Relaxed crystal structures

ScTi2N2 (C2/m), relaxed in r2SCAN:
{"group": "C2/m", "cell": {"a": 12.867, "b": 3.105, "c": 6.343, "beta": 105.69}, "sites": [["Sc", "2a", 0, 0, 0], ["Sc", "2c", 0, 0, 0.5], ["Ti", "4i", 0.3248, 0, 0.6873], ["Ti", "4i", 0.3371, 0, 0.1394], ["N", "4i", 0.1728, 0, 0.0912], ["N", "4i", 0.4941, 0, 0.7455]]}
